Relaxed structures: Fm-3m NbN(100) on Fm-3m SrSe(100)

2 cells of NbN(100) on 1 of SrSe(100), with [010] along [011]; the film is strained by +0.4% and +0.4% in the plane and +0.1% along its normal. The learned potential PET-MAD placed the film on the substrate, for up to three pairs of terminations. DFT then relaxed up to 6 Å on each side of the interface, with the rest of the substrate held and the rest of the film rigid, and the same atoms of each slab alone.

The interface (12 N, 12 Nb, 6 Se and 6 Sr atoms), relaxed in r2SCAN+rVV10:
36
Lattice="4.4203 0 0 0 4.4203 0 0 0 43.2" pbc="T T F"
Se 0.001 0.004 6.793
Sr 2.212 2.214 6.875
Sr 0.005 0.005 9.912
Se 2.211 2.214 9.938
Se 0 0 13.048
Sr 2.21 2.21 13.048
Sr 0 0 16.174
Se 2.21 2.21 16.174
Sr 2.21 2.193 19.292
Se 4.42 4.403 19.294
Se 2.209 2.175 22.416
Sr 0.019 4.379 22.404
N 1.036 0.894 25.12
N 3.446 3.313 25.126
Nb 3.227 1.135 25.328
Nb 1.261 3.071 25.315
Nb 1.041 1.094 27.338
Nb 3.438 3.112 27.337
N 3.271 0.871 27.406
N 1.208 3.335 27.403
N 1.232 0.894 29.558
Nb 3.445 1.106 29.586
Nb 1.032 3.094 29.579
N 3.244 3.306 29.558
Nb 1.141 0.989 31.744
N 3.351 0.989 31.744
N 1.141 3.199 31.744
Nb 3.351 3.199 31.744
N 1.146 0.993 33.906
N 3.356 3.203 33.906
Nb 3.357 0.994 34.089
Nb 1.147 3.204 34.089
Nb 1.149 0.992 36.011
Nb 3.359 3.202 36.011
N 3.361 0.993 36.285
N 1.151 3.203 36.285

The strained slab of Fm-3m NbN(100) alone (12 N and 12 Nb atoms), relaxed in r2SCAN+rVV10:
24
Lattice="4.4203 0 0 0 4.4203 0 0 0 25.6" pbc="T T F"
N 1.964 0.776 7.132
N 4.161 2.97 7.139
Nb 4.188 0.754 7.473
Nb 1.945 3.011 7.48
Nb 1.88 0.632 9.434
N 4.097 0.818 9.548
N 2.032 2.846 9.547
Nb 4.248 3.03 9.453
N 1.865 0.656 11.668
Nb 2.089 2.852 11.75
N 4.284 3.086 11.673
Nb 4.055 0.894 11.773
Nb 1.971 0.719 13.889
N 4.181 0.719 13.889
N 1.971 2.929 13.889
Nb 4.181 2.929 13.889
N 1.975 0.723 16.051
N 4.186 2.933 16.051
Nb 4.187 0.724 16.234
Nb 1.977 2.934 16.234
Nb 1.979 0.722 18.156
Nb 4.189 2.933 18.156
N 4.19 0.723 18.43
N 1.98 2.933 18.43
